Relaxed structures from a DFT study of these cases:
- Al on Ga's site with added F near the interface of amorphous Al2O3 on amorphous InGaZnO4
- Al on Ga's site near the interface of amorphous Al2O3 on amorphous InGaZnO4

They can include metastable forms and reference structures, such as a clean host or a free molecule. Learned potentials proposed many of the starting structures, and made any amorphous part.

A periodic cell (Al53FGa19In20O158Zn20, charge -1), relaxed in r2SCAN:
271
Lattice="11 0 0 0 11 0 0 0 25.6374" pbc="T T T"
O 7.563 9.459 0.192
O 0.286 9.897 0.187
Ga 8.295 3.765 0.282
In 2.546 3.91 0.482
Zn 6.958 0.249 0.63
O 5.696 7.14 0.619
Zn 3.555 0.532 0.691
In 3.561 7.477 1.036
In 9.414 9.067 1.005
Ga 5.66 5.262 1.078
O 8.943 5.346 1.054
O 1.375 7.7 1.106
O 5.798 3.202 1.157
In 10.941 6.118 1.199
O 3.806 5.362 1.265
O 3.344 9.756 1.52
O 9.071 2.666 1.556
Zn 10.967 2.856 1.619
O 0.384 0.938 1.707
O 3.061 2.191 1.653
Zn 1.465 9.638 1.798
O 0.922 4.412 2.177
O 5.789 0.245 2.281
O 8.792 10.589 2.372
O 9.607 7.536 2.505
Ga 5.781 2.084 2.555
O 6.355 5.501 2.858
Zn 8.403 5.817 2.933
O 4.295 7.628 3.033
Ga 10.35 0.272 3.068
O 0.38 9.693 3.437
In 4.23 9.802 3.434
Ga 2.804 2.003 3.454
Zn 8.844 2.903 3.47
O 1.014 6.668 3.63
O 7.199 2 3.718
O 4.589 2.606 3.902
Ga 10.715 7.95 3.933
O 2.862 0.288 4.023
Zn 4.992 4.625 4.009
Ga 1.266 4.819 3.98
In 7.305 10.837 3.96
O 9.348 4.594 4.163
Zn 2.853 7.041 4.198
In 5.977 7.264 4.319
O 10.086 1.472 4.424
O 1.598 2.959 4.433
O 5.977 9.34 4.422
O 3.183 5.129 4.525
O 7.868 6.827 5.011
O 2.977 8.746 5.044
Zn 1.591 10.11 4.965
O 8.698 10.025 5.347
O 6.168 4.141 5.545
Ga 5.638 2.365 5.554
O 10.623 8.134 5.718
Zn 0.037 2.96 5.785
O 6.648 0.886 5.907
O 0.815 4.946 5.874
In 8.294 4.865 5.973
O 4.998 6.809 6.154
In 9.141 0.799 6.267
In 2.744 4.057 6.377
In 8.629 8.214 6.519
O 4.041 2.275 6.588
O 9.202 2.909 6.614
Zn 0.285 6.585 6.739
O 1.34 10.538 6.749
In 3.796 8.307 6.918
Zn 2.625 0.932 7.115
O 1.389 2.644 7.248
O 9.414 6.322 7.35
O 4.203 10.38 7.312
Zn 5.618 5.447 7.442
O 1.682 7.756 7.649
In 6.26 10.808 7.663
F 10.585 0.921 7.844
O 7.07 8.818 7.813
O 7.353 4.57 7.878
Al 0.893 9.364 7.944
O 3.963 4.5 8.005
O 8.203 0.478 8.136
In 7.981 2.657 8.514
O 5.987 1.916 8.627
Ga 4.325 2.734 8.588
O 10.245 9.137 8.629
In 0.349 2.923 9.02
Zn 8.634 5.559 9.001
O 4.131 8.344 9.042
O 3.235 1.189 9.132
Ga 3.822 10.242 9.201
O 5.856 6.181 9.328
O 1.903 9.813 9.389
O 9.496 3.784 9.532
Zn 2.251 7.605 9.589
In 6.281 8.189 9.662
In 9.478 10.983 9.742
O 5.622 10.404 9.846
O 1.81 3.905 10.079
Ga 10.014 7.972 10.132
O 8.364 7.083 10.216
Zn 1.677 0.464 10.344
O 10.951 1.311 10.318
O 4.57 3.447 10.413
Ga 4.71 5.304 10.427
O 0.498 6.956 10.402
Zn 6.143 1.266 10.534
O 8.079 1.513 10.53
O 3.206 6.437 10.811
Ga 2.956 3.013 11.291
O 9.757 9.454 11.262
In 1.285 5.378 11.612
In 9.268 2.751 11.674
O 2.324 1.407 11.873
Zn 7.604 6.25 11.949
O 3.371 9.395 11.858
Ga 4.232 7.549 11.999
O 5.891 8.522 11.952
O 5.47 5.966 12.071
O 5.268 1.251 12.232
O 10.97 3.744 12.162
Zn 5.017 10.362 12.35
O 8.17 4.482 12.368
O 2.885 4.28 12.589
O 10.162 1.182 12.952
Ga 9.802 8.978 13.047
Ga 0.991 1.321 13.139
O 8.319 7.758 13.177
O 0.552 8.288 13.417
Ga 2.289 9.148 13.354
Zn 4.393 4.941 13.473
O 3.27 7.374 13.53
Ga 5.949 2.053 13.7
O 0.637 5.601 13.681
Ga 6.709 8.447 13.743
O 7.791 2.191 13.843
Al 0.011 4.001 13.908
O 5.898 3.859 14.022
Al 7.787 4.058 14.042
O 1.515 10.767 13.97
O 6.263 10.199 14.059
O 1.044 2.662 14.376
O 9.476 9.921 14.572
Al 0.673 6.994 14.653
In 9.302 1.057 14.856
O 9.497 3.873 14.851
O 7.492 5.586 15.023
O 3.122 9.25 15.129
O 5.761 7.623 15.212
Al 3.67 7.528 15.34
O 5.321 1.454 15.383
O 4.153 5.719 15.374
O 10.225 7.226 15.609
Al 1.956 10.447 15.702
Al 6.189 10.931 15.66
Al 5.861 5.689 15.826
O 1.994 6.789 15.763
O 3.09 3.426 15.878
Al 8.665 6.479 16.049
Al 9.835 8.965 16.022
Al 1.417 2.557 16.133
Al 2.499 5.078 16.131
O 7.829 0.273 16.25
O 2.252 1.023 16.325
Al 4.608 2.758 16.432
O 0.714 4.286 16.414
O 8.207 8.235 16.366
O 0.454 9.672 16.394
O 10.554 1.887 16.47
Al 9.86 3.59 16.682
O 5.764 4.096 16.778
O 5.537 9.761 16.793
Al 6.525 8.227 16.925
O 8.082 2.78 17.221
O 8.92 5.134 17.202
O 3.98 7.687 17.3
O 6.652 6.401 17.361
Al 7.297 4.287 17.626
O 2.719 10.167 17.695
Al 7.9 1.137 17.791
Al 4.197 9.333 17.848
O 4.301 1.927 17.944
O 2.608 5.24 17.898
O 1.544 2.554 18.125
Al 0.967 9.58 18.11
Al 2.631 1.056 18.17
Al 2.76 6.905 18.351
O 10.28 3.49 18.534
Al 1.128 4.337 18.493
O 1.381 7.948 18.574
O 10.189 9.085 18.6
O 6.484 0.526 18.659
Al 10.887 1.795 18.694
O 6.755 8.507 18.71
O 9.324 0.805 18.771
O 0.091 5.758 18.842
O 0.861 0.199 18.861
Al 7.2 6.787 19.136
Al 9.455 5.036 19.221
O 7.463 4.72 19.33
Al 10.687 7.428 19.277
O 8.93 6.823 19.354
Al 5.114 1.497 19.485
O 4.556 9.346 19.631
Al 9.476 10.296 19.675
Al 6.383 9.964 19.796
O 3.341 0.868 19.901
O 3.464 6.769 19.968
O 1.828 4.28 20.303
O 5.948 6.381 20.335
O 5.989 2.788 20.45
O 0.424 1.9 20.493
O 7.987 10.178 20.526
Al 0.962 0.189 20.748
Al 4.853 7.759 20.747
Al 6.148 4.613 20.768
O 2.049 9.745 20.844
O 5.569 0.339 20.891
O 9.778 4.693 20.946
Al 2.937 5.466 21.024
O 0.111 7.448 21.001
Al 3.746 10.441 20.962
O 10.431 10.363 21.11
Al 1.299 3.031 21.441
O 6.209 8.762 21.461
O 4.364 4.555 21.596
Al 6.591 1.647 21.817
Al 0.075 5.761 21.814
Al 1.662 8.16 21.765
O 3.625 8.288 21.999
Al 7.588 9.607 22.147
O 8.257 2.326 22.238
O 1.851 6.284 22.158
O 7.18 4.844 22.286
Al 8.861 4.186 22.378
O 2.684 2.448 22.462
O 1.003 0.431 22.564
O 0.471 3.994 22.638
O 3.861 10.933 22.763
Al 4.13 3.363 22.89
Al 10.603 10.219 22.89
O 6.979 0.089 23.019
O 9.052 9.059 23
O 5.603 2.402 23.111
O 9.788 5.92 23.085
Al 2.47 0.865 23.31
O 0.754 8.824 23.262
O 5.014 6.421 23.548
Al 4.139 7.892 23.616
Al 6.563 5.738 23.696
Al 5.337 10.809 23.744
Al 9.27 7.437 23.756
Al 8.696 1.715 23.861
O 9.983 0.521 24.184
O 9.309 3.533 24.178
O 7.568 7.14 24.175
O 5.348 9.101 24.246
Al 0.091 3.943 24.322
O 4.032 3.459 24.658
O 2.814 8.006 24.733
O 2.159 0.553 24.973
Al 5.697 2.641 25.002
Al 1.034 8.356 24.993
O 6.67 4.575 25.074
O 5.185 0.806 25.213
O 7.488 1.945 25.158
O 0.973 5.149 25.225
O 10.257 7.641 25.215
Al 6.551 8.195 25.189
O 0.58 2.572 25.318
Al 0.442 0.735 25.482

A periodic cell (Al53FGa19In20O158Zn20, charge -1), relaxed in r2SCAN:
271
Lattice="11 0 0 0 11 0 0 0 25.6374" pbc="T T T"
O 7.566 9.465 0.191
O 0.285 9.904 0.195
Ga 8.292 3.78 0.286
In 2.549 3.92 0.477
Zn 6.971 0.261 0.621
O 5.695 7.139 0.591
Zn 3.555 0.539 0.684
In 3.568 7.479 1.026
In 9.413 9.07 1.012
Ga 5.668 5.275 1.081
O 8.95 5.351 1.075
O 1.378 7.707 1.115
O 5.808 3.211 1.151
In 10.946 6.126 1.224
O 3.811 5.364 1.268
O 3.341 9.755 1.494
O 3.074 2.206 1.643
O 9.061 2.673 1.56
Zn 10.96 2.872 1.617
O 0.383 0.954 1.707
Zn 1.464 9.644 1.805
O 0.918 4.414 2.199
O 5.796 0.255 2.267
O 8.785 10.61 2.359
Ga 5.768 2.091 2.544
O 9.602 7.55 2.526
O 6.368 5.512 2.853
Zn 8.386 5.836 2.952
O 4.342 7.613 3.006
Ga 10.339 0.295 3.059
Ga 2.816 2.025 3.443
O 0.366 9.717 3.443
In 4.233 9.798 3.398
Zn 8.816 2.926 3.462
O 0.998 6.672 3.642
O 7.174 2.011 3.734
O 4.597 2.624 3.899
In 7.299 10.838 3.948
O 2.87 0.304 3.973
Zn 4.998 4.647 3.988
Ga 1.261 4.83 4.002
Ga 10.71 7.966 3.957
O 9.328 4.598 4.194
Zn 2.876 7.018 4.153
O 10.068 1.497 4.417
O 1.612 2.965 4.445
In 5.949 7.298 4.399
O 5.956 9.377 4.432
O 3.186 5.122 4.525
O 2.976 8.736 4.925
Zn 1.604 10.133 4.923
O 7.848 6.854 5.058
O 8.67 10.02 5.332
Ga 5.698 2.4 5.532
O 6.186 4.187 5.526
O 10.628 8.168 5.742
Zn 0.059 2.93 5.757
O 0.823 4.949 5.909
O 6.739 0.953 5.963
In 8.305 4.891 6.003
In 9.099 0.81 6.241
O 4.921 6.919 6.212
In 2.739 4.04 6.383
O 4.095 2.313 6.577
In 8.649 8.238 6.563
O 9.322 2.881 6.738
O 1.859 10.309 6.746
Zn 0.297 6.613 6.788
In 3.624 8.459 6.897
Zn 2.763 0.935 7.095
O 1.36 2.567 7.257
F 10.731 0.061 7.44
Zn 5.577 5.523 7.434
O 9.408 6.315 7.362
O 4.364 10.434 7.357
O 1.583 7.817 7.698
In 6.351 10.858 7.73
O 7.323 4.577 7.871
O 7.164 8.888 7.911
Al 0.781 9.527 7.918
O 3.956 4.513 8.005
O 8.311 0.571 8.176
In 8.001 2.694 8.571
Ga 4.364 2.764 8.594
O 6.021 1.938 8.676
O 10.192 9.059 8.724
In 0.315 3.115 8.975
Zn 8.547 5.619 9.012
O 4.086 8.396 9.036
O 3.275 1.233 9.132
Ga 3.824 10.285 9.214
O 5.847 6.209 9.326
O 1.862 9.884 9.387
O 9.458 3.877 9.591
Zn 2.198 7.692 9.607
In 6.229 8.223 9.672
In 9.417 10.916 9.826
O 5.618 10.427 9.929
O 10.883 1.345 9.989
O 1.801 3.971 10.076
Zn 1.621 0.576 10.228
Ga 9.994 7.943 10.207
O 8.33 7.084 10.276
O 4.562 3.479 10.417
Ga 4.685 5.339 10.419
O 0.496 6.972 10.487
Zn 6.129 1.309 10.587
O 8.068 1.514 10.588
O 3.196 6.476 10.806
Ga 2.939 3.039 11.273
O 9.736 9.443 11.336
In 9.253 2.794 11.687
In 1.297 5.414 11.655
O 2.243 1.442 11.804
O 3.37 9.389 11.875
Zn 7.57 6.261 11.978
Ga 4.217 7.559 12.015
O 5.888 8.514 11.977
O 5.453 5.967 12.076
O 10.974 3.753 12.174
O 5.22 1.275 12.265
Zn 5.024 10.367 12.324
O 8.156 4.497 12.396
O 2.88 4.281 12.597
O 10.165 1.175 12.903
Ga 0.99 1.322 13.136
Ga 9.795 8.966 13.114
O 8.313 7.753 13.235
Ga 2.285 9.148 13.362
Zn 4.392 4.942 13.478
O 3.254 7.364 13.546
O 0.55 8.291 13.46
Ga 5.94 2.057 13.723
O 0.639 5.604 13.724
Ga 6.699 8.457 13.764
O 7.787 2.193 13.85
Al 0.012 4.003 13.923
O 5.894 3.865 14.048
O 1.531 10.781 13.969
Al 7.781 4.061 14.065
O 6.268 10.213 14.065
O 1.035 2.653 14.382
O 9.491 9.935 14.624
Al 0.67 7.001 14.696
In 9.307 1.063 14.842
O 9.494 3.867 14.859
O 7.49 5.586 15.045
O 3.125 9.253 15.137
O 5.751 7.625 15.226
O 5.319 1.459 15.405
O 4.148 5.719 15.383
Al 3.669 7.531 15.35
O 10.226 7.24 15.655
Al 1.963 10.455 15.701
Al 6.193 10.937 15.67
Al 5.854 5.688 15.837
O 1.998 6.796 15.797
O 3.086 3.426 15.883
Al 1.414 2.557 16.14
Al 2.498 5.078 16.142
Al 8.658 6.492 16.066
Al 9.837 8.98 16.089
O 7.831 0.287 16.254
O 2.255 1.027 16.334
Al 4.604 2.764 16.445
O 0.713 4.286 16.419
O 8.196 8.245 16.38
O 0.475 9.678 16.401
O 10.551 1.888 16.472
Al 9.855 3.591 16.691
O 5.757 4.101 16.796
O 5.538 9.767 16.8
Al 6.515 8.228 16.935
O 8.081 2.792 17.229
O 8.921 5.14 17.212
O 3.986 7.692 17.312
O 6.651 6.402 17.373
Al 7.294 4.299 17.634
O 2.729 10.178 17.712
Al 7.898 1.147 17.794
O 2.61 5.239 17.91
Al 4.203 9.339 17.858
O 4.297 1.936 17.958
O 1.542 2.556 18.132
Al 0.984 9.588 18.112
Al 2.634 1.062 18.179
Al 2.759 6.909 18.353
O 10.28 3.494 18.54
Al 1.127 4.339 18.5
O 1.381 7.956 18.583
O 10.18 9.09 18.567
O 6.483 0.532 18.664
Al 10.885 1.799 18.701
O 6.749 8.51 18.719
O 9.322 0.811 18.774
O 0.092 5.763 18.843
O 0.857 0.202 18.867
Al 7.2 6.792 19.144
Al 9.455 5.043 19.223
O 7.465 4.728 19.339
Al 10.687 7.434 19.273
O 8.931 6.833 19.356
Al 5.114 1.503 19.494
O 4.558 9.352 19.641
Al 9.477 10.297 19.668
Al 6.383 9.97 19.802
O 3.34 0.873 19.914
O 3.464 6.776 19.972
O 1.823 4.286 20.309
O 5.948 6.386 20.343
O 0.421 1.904 20.499
O 5.993 2.794 20.453
O 7.992 10.179 20.525
Al 0.962 0.194 20.749
Al 6.149 4.618 20.772
Al 4.854 7.764 20.753
O 2.047 9.749 20.845
O 5.573 0.345 20.898
O 9.78 4.702 20.949
Al 2.937 5.471 21.025
O 0.11 7.457 20.999
Al 3.743 10.442 20.969
O 10.433 10.358 21.104
Al 1.295 3.036 21.446
O 6.211 8.768 21.467
O 4.363 4.556 21.593
Al 6.597 1.653 21.819
Al 0.076 5.769 21.814
Al 1.661 8.166 21.766
O 3.624 8.303 22
Al 7.591 9.613 22.148
O 8.263 2.334 22.24
O 1.851 6.292 22.158
O 7.182 4.849 22.288
Al 8.863 4.194 22.38
O 2.681 2.454 22.465
O 1 0.433 22.564
O 0.471 4.003 22.645
O 3.859 10.94 22.766
Al 4.131 3.367 22.888
Al 10.602 10.223 22.888
O 6.983 0.095 23.021
O 9.055 9.068 23.003
O 5.605 2.407 23.11
O 9.794 5.929 23.09
Al 2.467 0.871 23.31
O 0.752 8.828 23.266
O 5.016 6.43 23.527
Al 4.139 7.9 23.615
Al 6.564 5.749 23.694
Al 5.339 10.819 23.741
Al 9.276 7.446 23.76
Al 8.702 1.725 23.863
O 9.985 0.528 24.186
O 9.308 3.545 24.183
O 7.572 7.15 24.168
O 5.346 9.111 24.245
Al 0.089 3.959 24.328
O 4.036 3.47 24.654
O 2.81 8.002 24.729
O 2.154 0.564 24.973
Al 5.699 2.649 24.999
Al 1.033 8.36 24.999
O 6.676 4.587 25.073
O 5.185 0.816 25.21
O 7.491 1.952 25.156
O 0.971 5.159 25.241
O 10.257 7.646 25.225
Al 6.554 8.206 25.181
O 0.576 2.583 25.321
Al 0.439 0.744 25.483

A periodic cell (Al53FGa19In20O158Zn20, net moment 1 μB), relaxed in r2SCAN:
271
Lattice="11 0 0 0 11 0 0 0 25.6374" pbc="T T T"
Ga 8.212 3.755 0.031
O 7.512 9.439 0.062
O 0.252 9.899 0.184
In 2.521 3.897 0.492
O 5.658 7.142 0.613
Zn 3.514 0.46 0.67
Zn 6.891 0.145 0.768
In 9.344 9.033 0.921
O 5.712 3.228 1.113
Ga 5.612 5.259 1.078
O 8.939 5.255 1.087
In 3.538 7.498 1.077
O 1.353 7.72 1.123
In 10.986 6.122 1.246
O 3.76 5.369 1.275
O 9.001 3.051 1.56
O 3.255 9.75 1.569
O 0.188 0.979 1.684
O 3.123 2.144 1.716
Zn 10.926 2.892 1.665
Zn 1.375 9.637 1.843
O 0.933 4.424 2.184
O 8.573 10.558 2.164
O 5.611 0.293 2.297
Ga 5.306 2.133 2.487
O 9.563 7.515 2.467
O 6.309 5.544 2.85
Ga 10.121 0.227 2.975
Zn 8.327 5.912 3.004
O 4.224 7.647 3.096
Zn 8.422 3.039 3.435
O 0.227 9.739 3.421
Ga 2.62 2.002 3.522
In 4.094 9.838 3.513
O 0.931 6.664 3.632
O 6.734 2.2 3.707
Ga 10.647 7.978 3.924
In 7.217 10.994 3.938
O 9.179 1.344 4.024
O 4.32 2.737 3.977
Zn 4.932 4.714 4.031
Ga 1.217 4.833 4.039
O 2.712 0.3 4.099
O 9.254 4.598 4.135
Zn 2.765 7.079 4.263
In 5.954 7.364 4.334
O 1.333 2.97 4.356
O 5.899 9.448 4.424
O 3.116 5.168 4.605
O 7.86 6.869 4.97
O 2.836 8.794 5.096
Zn 1.396 10.19 5.148
O 8.587 9.981 5.288
F 0.143 0.849 5.478
Ga 5.672 2.447 5.452
O 6.136 4.255 5.564
O 10.658 8.185 5.717
O 6.754 1.009 5.954
Zn 0.16 2.948 5.955
In 8.342 4.894 5.986
O 0.849 4.979 5.974
In 9.117 0.814 6.095
O 5.012 6.884 6.174
In 2.806 4.148 6.508
In 8.646 8.241 6.483
O 4.122 2.337 6.635
O 9.341 2.881 6.634
Zn 0.309 6.652 6.786
In 3.801 8.388 6.923
O 1.517 10.512 7.038
Zn 2.765 0.949 7.184
O 9.408 6.358 7.339
O 4.368 10.408 7.347
O 1.49 2.684 7.403
Zn 5.688 5.474 7.405
O 1.736 7.727 7.745
In 6.434 10.859 7.687
O 7.421 4.524 7.854
O 7.226 8.893 7.886
O 8.542 0.523 8.092
O 4.082 4.534 8.102
Al 1.025 9.336 8.169
In 8.139 2.643 8.508
Ga 4.482 2.73 8.601
O 6.149 1.894 8.664
O 10.367 9.143 8.787
Zn 8.578 5.615 9.009
O 4.262 8.331 9.035
In 0.43 3.148 9.143
O 3.421 1.18 9.183
Ga 3.976 10.228 9.242
O 6.028 6.174 9.328
O 9.521 3.853 9.598
O 2.088 9.747 9.566
Zn 2.394 7.576 9.653
In 6.384 8.201 9.685
O 0.068 1.216 9.792
O 5.776 10.396 9.884
In 9.498 10.917 9.892
Zn 1.783 0.524 10.243
O 1.952 4.002 10.151
O 8.456 7.099 10.277
Ga 10.121 7.95 10.251
O 4.699 3.439 10.444
Ga 4.84 5.306 10.404
O 0.616 6.952 10.497
Zn 6.221 1.274 10.574
O 8.174 1.488 10.557
O 3.348 6.419 10.846
Ga 3.082 3.029 11.326
O 9.822 9.432 11.381
In 9.247 2.802 11.744
In 1.409 5.407 11.719
O 2.311 1.452 11.812
O 3.51 9.36 11.919
Zn 7.667 6.288 11.994
Ga 4.352 7.533 12.047
O 6.018 8.495 11.991
O 5.574 5.946 12.086
O 0.017 3.738 12.16
O 5.313 1.248 12.251
O 8.211 4.516 12.416
Zn 5.123 10.346 12.396
O 2.966 4.246 12.667
O 10.214 1.144 12.867
Ga 1.041 1.307 13.122
Ga 9.879 8.964 13.166
O 8.409 7.737 13.274
Ga 2.363 9.114 13.356
Zn 4.481 4.956 13.493
O 3.332 7.325 13.545
O 0.624 8.265 13.475
Ga 6.009 2.046 13.713
O 0.682 5.589 13.746
O 7.864 2.189 13.806
Ga 6.795 8.439 13.8
Al 0.048 3.988 13.919
O 1.589 10.757 13.934
O 5.96 3.844 14.059
Al 7.825 4.07 14.081
O 6.344 10.197 14.079
O 1.052 2.627 14.38
Al 0.711 6.989 14.727
O 9.555 9.924 14.676
In 9.363 1.044 14.838
O 9.532 3.864 14.863
O 7.529 5.59 15.058
O 3.185 9.24 15.128
O 5.798 7.62 15.234
O 5.368 1.45 15.385
O 4.201 5.709 15.398
Al 3.724 7.519 15.355
O 10.28 7.237 15.7
Al 2.012 10.445 15.668
Al 6.236 10.93 15.677
O 2.053 6.786 15.805
O 3.121 3.413 15.87
Al 5.899 5.691 15.86
Al 1.451 2.545 16.135
Al 2.547 5.065 16.141
Al 8.704 6.491 16.075
Al 9.888 8.977 16.175
O 7.867 0.292 16.253
O 2.289 1.012 16.318
Al 4.645 2.758 16.423
O 0.752 4.273 16.419
O 8.227 8.236 16.381
O 0.551 9.665 16.385
O 10.582 1.876 16.474
Al 9.889 3.583 16.692
O 5.794 4.094 16.798
O 5.579 9.765 16.807
Al 6.552 8.224 16.944
O 8.111 2.787 17.234
O 8.95 5.131 17.218
O 4.03 7.69 17.32
O 6.676 6.401 17.389
Al 7.325 4.291 17.64
O 2.781 10.179 17.721
Al 7.925 1.144 17.794
O 4.329 1.92 17.928
O 2.648 5.227 17.91
Al 4.248 9.335 17.866
O 1.577 2.538 18.125
Al 1.048 9.587 18.092
Al 2.672 1.051 18.162
Al 2.792 6.901 18.344
O 10.313 3.481 18.533
Al 1.158 4.326 18.487
O 10.187 9.077 18.473
O 1.41 7.951 18.569
O 6.509 0.53 18.673
Al 10.912 1.783 18.682
O 6.779 8.513 18.73
O 9.347 0.793 18.766
O 0.12 5.75 18.828
O 0.88 0.186 18.858
Al 7.23 6.791 19.149
Al 9.485 5.032 19.219
Al 10.718 7.421 19.238
O 7.479 4.734 19.342
O 8.963 6.827 19.351
Al 5.125 1.495 19.468
Al 9.498 10.265 19.63
O 4.592 9.362 19.655
Al 6.411 9.976 19.806
O 3.392 0.861 19.898
O 3.489 6.775 19.969
O 1.836 4.28 20.3
O 5.965 2.826 20.406
O 5.974 6.407 20.354
O 0.43 1.888 20.489
O 8.023 10.156 20.52
Al 0.96 0.182 20.741
Al 6.149 4.638 20.748
Al 4.867 7.771 20.762
O 2.058 9.753 20.834
O 5.63 0.366 20.928
O 9.796 4.66 20.939
Al 2.944 5.47 21.017
O 0.139 7.456 20.959
Al 3.745 10.433 20.972
O 10.453 10.31 21.07
Al 1.286 3.037 21.433
O 6.214 8.789 21.494
O 4.368 4.56 21.605
Al 6.559 1.736 21.749
Al 1.666 8.157 21.746
Al 0.088 5.766 21.793
O 3.62 8.314 21.991
O 1.864 6.295 22.147
Al 7.622 9.59 22.136
O 8.224 2.291 22.235
O 7.18 4.817 22.261
O 2.669 2.426 22.435
Al 8.866 4.146 22.368
O 0.987 0.406 22.563
O 0.497 4.01 22.644
O 3.863 10.947 22.765
Al 4.1 3.351 22.875
Al 10.614 10.182 22.861
O 9.811 5.969 23.025
O 9.069 9.04 22.983
O 7.084 0.091 23.102
O 5.576 2.375 23.102
Al 2.451 0.861 23.309
O 0.757 8.802 23.259
O 5.017 6.46 23.524
Al 6.548 5.737 23.639
Al 4.098 7.904 23.613
Al 9.272 7.428 23.736
Al 5.348 10.817 23.736
Al 8.43 1.349 23.756
O 9.922 0.457 24.146
O 9.293 3.674 24.131
O 7.569 7.108 24.161
O 5.309 9.111 24.219
Al 0.065 3.964 24.318
O 3.979 3.428 24.641
O 2.799 8.008 24.756
O 2.108 0.588 24.979
Al 5.636 2.613 25.002
O 6.613 4.596 25.032
Al 1.023 8.356 25
O 7.474 1.956 25.15
Al 6.496 8.158 25.128
O 5.171 0.787 25.22
O 0.96 5.152 25.24
O 10.239 7.605 25.22
O 0.502 2.583 25.338
Al 0.364 0.743 25.455
